Relaxed structures: BaPdCu5P2

In BaPdCu5P2, one P atom in 8 was replaced by O, As or Se. All runs used one cell of 36 atoms, in which the atoms and the lattice relaxed.

BaPdCu5P2 (P4/mmm), relaxed in PBEsol:
{"group": "P4/mmm", "cell": {"a": 4.108, "c": 8.522}, "sites": [["Ba", "1a", 0, 0, 0], ["Cu", "1d", 0.5, 0.5, 0.5], ["Cu", "4i", 0, 0.5, 0.3204], ["P", "2h", 0.5, 0.5, 0.2068], ["Pd", "1b", 0, 0, 0.5]]}

BaPdCu5P2 (P4/mmm), relaxed in HISS:
{"group": "P4/mmm", "cell": {"a": 4.225, "c": 8.555}, "sites": [["Ba", "1a", 0, 0, 0], ["Cu", "1d", 0.5, 0.5, 0.5], ["Cu", "4i", 0, 0.5, 0.3166], ["P", "2h", 0.5, 0.5, 0.2186], ["Pd", "1b", 0, 0, 0.5]]}

BaPdCu5P2 (P4/mmm), relaxed in HSE06:
{"group": "P4/mmm", "cell": {"a": 4.228, "c": 8.556}, "sites": [["Ba", "1a", 0, 0, 0], ["Cu", "1d", 0.5, 0.5, 0.5], ["Cu", "4i", 0, 0.5, 0.3177], ["P", "2h", 0.5, 0.5, 0.2164], ["Pd", "1b", 0, 0, 0.5]]}

O substituting for P in BaPdCu5P2 (P4/mmm), 1 in 8, relaxed in r2SCAN:
{"group": "I4mm", "cell": {"a": 8.0, "c": 18.032}, "sites": [["Ba", "8c", 0.2427, 0.2427, 0.252], ["Cu", "2a", 0, 0, 0.0011], ["Cu", "2a", 0, 0, 0.5058], ["Cu", "4b", 0, 0.5, 0.4969], ["Cu", "8d", 0, 0.2323, 0.4058], ["Cu", "8d", 0, 0.247, 0.5942], ["Cu", "8d", 0, 0.2487, 0.9119], ["Cu", "8d", 0, 0.2565, 0.087], ["O", "2a", 0, 0, 0.3375], ["P", "2a", 0, 0, 0.1391], ["P", "2a", 0, 0, 0.6591], ["P", "2a", 0, 0, 0.8532], ["P", "4b", 0, 0.5, 0.15], ["P", "4b", 0, 0.5, 0.3556], ["Pd", "8c", 0.2435, 0.2435, 0.4989]]}

O substituting for P in BaPdCu5P2 (P4/mmm), 1 in 8, relaxed in PBEsol:
{"group": "I4mm", "cell": {"a": 7.852, "c": 18.032}, "sites": [["Ba", "8c", 0.24, 0.24, 0.2526], ["Cu", "2a", 0, 0, 0.004], ["Cu", "2a", 0, 0, 0.5067], ["Cu", "4b", 0, 0.5, 0.494], ["Cu", "8d", 0, 0.233, 0.4051], ["Cu", "8d", 0, 0.2421, 0.9086], ["Cu", "8d", 0, 0.2513, 0.5953], ["Cu", "8d", 0, 0.2615, 0.0895], ["O", "2a", 0, 0, 0.3361], ["P", "2a", 0, 0, 0.1403], ["P", "2a", 0, 0, 0.6588], ["P", "2a", 0, 0, 0.8404], ["P", "4b", 0, 0.5, 0.1588], ["P", "4b", 0, 0.5, 0.354], ["Pd", "8c", 0.2454, 0.2454, 0.499]]}

As substituting for P in BaPdCu5P2 (P4/mmm), 1 in 8, relaxed in r2SCAN:
{"group": "I4mm", "cell": {"a": 8.341, "c": 17.243}, "sites": [["As", "2a", 0, 0, 0.3494], ["Ba", "8c", 0.2478, 0.2478, 0.7496], ["Cu", "2a", 0, 0, 0.0001], ["Cu", "2a", 0, 0, 0.4996], ["Cu", "4b", 0, 0.5, 0.0008], ["Cu", "8d", 0, 0.2499, 0.0889], ["Cu", "8d", 0, 0.2501, 0.5873], ["Cu", "8d", 0, 0.2506, 0.9116], ["Cu", "8d", 0, 0.2537, 0.4141], ["P", "2a", 0, 0, 0.1426], ["P", "2a", 0, 0, 0.6416], ["P", "2a", 0, 0, 0.8578], ["P", "4b", 0, 0.5, 0.1428], ["P", "4b", 0, 0.5, 0.3571], ["Pd", "8c", 0.2487, 0.2487, 0.0003]]}

As substituting for P in BaPdCu5P2 (P4/mmm), 1 in 8, relaxed in PBEsol:
{"group": "I4mm", "cell": {"a": 8.237, "c": 17.054}, "sites": [["As", "2a", 0, 0, 0.345], ["Ba", "8c", 0.2471, 0.2471, 0.7495], ["Cu", "2a", 0, 0, 0.0002], ["Cu", "2a", 0, 0, 0.4997], ["Cu", "4b", 0, 0.5, 0.0008], ["Cu", "8d", 0, 0.2495, 0.0904], ["Cu", "8d", 0, 0.2502, 0.5889], ["Cu", "8d", 0, 0.2507, 0.9104], ["Cu", "8d", 0, 0.2533, 0.4122], ["P", "2a", 0, 0, 0.1472], ["P", "2a", 0, 0, 0.6452], ["P", "2a", 0, 0, 0.8545], ["P", "4b", 0, 0.5, 0.1464], ["P", "4b", 0, 0.5, 0.3533], ["Pd", "8c", 0.249, 0.249, 0.0003]]}

As substituting for P in BaPdCu5P2 (P4/mmm), 1 in 8, relaxed in HISS:
{"group": "I4mm", "cell": {"a": 8.477, "c": 17.108}, "sites": [["As", "2a", 0, 0, 0.3516], ["Ba", "8c", 0.2483, 0.2483, 0.75], ["Cu", "2a", 0, 0, 0.4996], ["Cu", "2a", 0, 0, 0.9998], ["Cu", "4b", 0, 0.5, 0.0004], ["Cu", "8d", 0, 0.2501, 0.591], ["Cu", "8d", 0, 0.2502, 0.0922], ["Cu", "8d", 0, 0.2504, 0.9083], ["Cu", "8d", 0, 0.2535, 0.4104], ["P", "2a", 0, 0, 0.1396], ["P", "2a", 0, 0, 0.6397], ["P", "2a", 0, 0, 0.8599], ["P", "4b", 0, 0.5, 0.1405], ["P", "4b", 0, 0.5, 0.3592], ["Pd", "8c", 0.249, 0.249, 0.0004]]}

As substituting for P in BaPdCu5P2 (P4/mmm), 1 in 8, relaxed in HSE06:
{"group": "I4mm", "cell": {"a": 8.481, "c": 17.109}, "sites": [["As", "2a", 0, 0, 0.3502], ["Ba", "8c", 0.2482, 0.2482, 0.75], ["Cu", "2a", 0, 0, 0.4995], ["Cu", "2a", 0, 0, 0], ["Cu", "4b", 0, 0.5, 0.0005], ["Cu", "8d", 0, 0.25, 0.5904], ["Cu", "8d", 0, 0.2501, 0.0917], ["Cu", "8d", 0, 0.2504, 0.9089], ["Cu", "8d", 0, 0.2536, 0.4109], ["P", "2a", 0, 0, 0.141], ["P", "2a", 0, 0, 0.6408], ["P", "2a", 0, 0, 0.8588], ["P", "4b", 0, 0.5, 0.1415], ["P", "4b", 0, 0.5, 0.3581], ["Pd", "8c", 0.249, 0.249, 0.0004]]}

Se substituting for P in BaPdCu5P2 (P4/mmm), 1 in 8, relaxed in r2SCAN:
{"group": "I4mm", "cell": {"a": 8.211, "c": 17.72}, "sites": [["Ba", "8c", 0.2461, 0.2461, 0.749], ["Cu", "2a", 0, 0, 0.5028], ["Cu", "2a", 0, 0, 0.9997], ["Cu", "4b", 0, 0.5, 0.0012], ["Cu", "8d", 0, 0.2477, 0.5888], ["Cu", "8d", 0, 0.2517, 0.0886], ["Cu", "8d", 0, 0.2523, 0.4144], ["Cu", "8d", 0, 0.2527, 0.9119], ["P", "2a", 0, 0, 0.1403], ["P", "2a", 0, 0, 0.6495], ["P", "2a", 0, 0, 0.8586], ["P", "4b", 0, 0.5, 0.1442], ["P", "4b", 0, 0.5, 0.3541], ["Pd", "8c", 0.2495, 0.2495, 0.0006], ["Se", "2a", 0, 0, 0.3371]]}

Se substituting for P in BaPdCu5P2 (P4/mmm), 1 in 8, relaxed in PBEsol:
{"group": "I4mm", "cell": {"a": 8.08, "c": 17.631}, "sites": [["Ba", "8c", 0.2458, 0.2458, 0.7491], ["Cu", "2a", 0, 0, 0.0002], ["Cu", "2a", 0, 0, 0.5027], ["Cu", "4b", 0, 0.5, 0.0009], ["Cu", "8d", 0, 0.2492, 0.5904], ["Cu", "8d", 0, 0.2513, 0.412], ["Cu", "8d", 0, 0.2524, 0.0905], ["Cu", "8d", 0, 0.2524, 0.9102], ["P", "2a", 0, 0, 0.1444], ["P", "2a", 0, 0, 0.6517], ["P", "2a", 0, 0, 0.8544], ["P", "4b", 0, 0.5, 0.1495], ["P", "4b", 0, 0.5, 0.3502], ["Pd", "8c", 0.2496, 0.2496, 0.0006], ["Se", "2a", 0, 0, 0.3337]]}

Se substituting for P in BaPdCu5P2 (P4/mmm), 1 in 8, relaxed in HISS:
{"group": "I4mm", "cell": {"a": 8.457, "c": 17.122}, "sites": [["Ba", "8c", 0.2469, 0.2469, 0.7492], ["Cu", "2a", 0, 0, 0.4997], ["Cu", "2a", 0, 0, 0.9996], ["Cu", "4b", 0, 0.5, 0.001], ["Cu", "8d", 0, 0.2497, 0.5892], ["Cu", "8d", 0, 0.2504, 0.0931], ["Cu", "8d", 0, 0.2516, 0.9075], ["Cu", "8d", 0, 0.2575, 0.4141], ["P", "2a", 0, 0, 0.1406], ["P", "2a", 0, 0, 0.6401], ["P", "2a", 0, 0, 0.8589], ["P", "4b", 0, 0.5, 0.1413], ["P", "4b", 0, 0.5, 0.3557], ["Pd", "8c", 0.2462, 0.2462, 0.0007], ["Se", "2a", 0, 0, 0.3502]]}

Se substituting for P in BaPdCu5P2 (P4/mmm), 1 in 8, relaxed in HSE06:
{"group": "I4mm", "cell": {"a": 8.461, "c": 17.133}, "sites": [["Ba", "8c", 0.2469, 0.2469, 0.7492], ["Cu", "2a", 0, 0, 0.4998], ["Cu", "2a", 0, 0, 0.9997], ["Cu", "4b", 0, 0.5, 0.0011], ["Cu", "8d", 0, 0.2496, 0.5889], ["Cu", "8d", 0, 0.2505, 0.0925], ["Cu", "8d", 0, 0.2514, 0.908], ["Cu", "8d", 0, 0.2573, 0.4144], ["P", "2a", 0, 0, 0.1414], ["P", "2a", 0, 0, 0.6413], ["P", "2a", 0, 0, 0.8577], ["P", "4b", 0, 0.5, 0.1425], ["P", "4b", 0, 0.5, 0.3549], ["Pd", "8c", 0.2465, 0.2465, 0.0006], ["Se", "2a", 0, 0, 0.3485]]}
